Relaxed crystal structures

Ra2Nb5O9 (P4/mmm), relaxed in r2SCAN:
{"group": "P4/mmm", "cell": {"a": 4.199, "c": 12.394}, "sites": [["Ra", "2g", 0, 0, 0.1686], ["Nb", "1c", 0.5, 0.5, 0], ["Nb", "2e", 0, 0.5, 0.5], ["Nb", "2h", 0.5, 0.5, 0.3388], ["O", "1b", 0, 0, 0.5], ["O", "2f", 0, 0.5, 0], ["O", "2h", 0.5, 0.5, 0.1599], ["O", "4i", 0, 0.5, 0.3303]]}

Ba2V5O9 (P4/mmm), relaxed in r2SCAN:
{"group": "P4/mmm", "cell": {"a": 3.917, "c": 11.897}, "sites": [["Ba", "2g", 0, 0, 0.1671], ["V", "1c", 0.5, 0.5, 0], ["V", "2e", 0, 0.5, 0.5], ["V", "2h", 0.5, 0.5, 0.3352], ["O", "1b", 0, 0, 0.5], ["O", "2f", 0, 0.5, 0], ["O", "2h", 0.5, 0.5, 0.1687], ["O", "4i", 0, 0.5, 0.3386]]}

Ba2V5O9 (P4/mmm), no spin, relaxed in r2SCAN:
{"group": "P4/mmm", "cell": {"a": 3.921, "c": 11.719}, "sites": [["Ba", "2g", 0, 0, 0.1673], ["V", "1c", 0.5, 0.5, 0], ["V", "2e", 0, 0.5, 0.5], ["V", "2h", 0.5, 0.5, 0.3389], ["O", "1b", 0, 0, 0.5], ["O", "2f", 0, 0.5, 0], ["O", "2h", 0.5, 0.5, 0.1634], ["O", "4i", 0, 0.5, 0.3369]]}

Ba2V5O9 (P4/mmm), relaxed in PBEsol:
{"group": "P4/mmm", "cell": {"a": 3.896, "c": 11.646}, "sites": [["Ba", "2g", 0, 0, 0.1673], ["V", "1c", 0.5, 0.5, 0], ["V", "2e", 0, 0.5, 0.5], ["V", "2h", 0.5, 0.5, 0.3367], ["O", "1b", 0, 0, 0.5], ["O", "2f", 0, 0.5, 0], ["O", "2h", 0.5, 0.5, 0.1649], ["O", "4i", 0, 0.5, 0.3363]]}
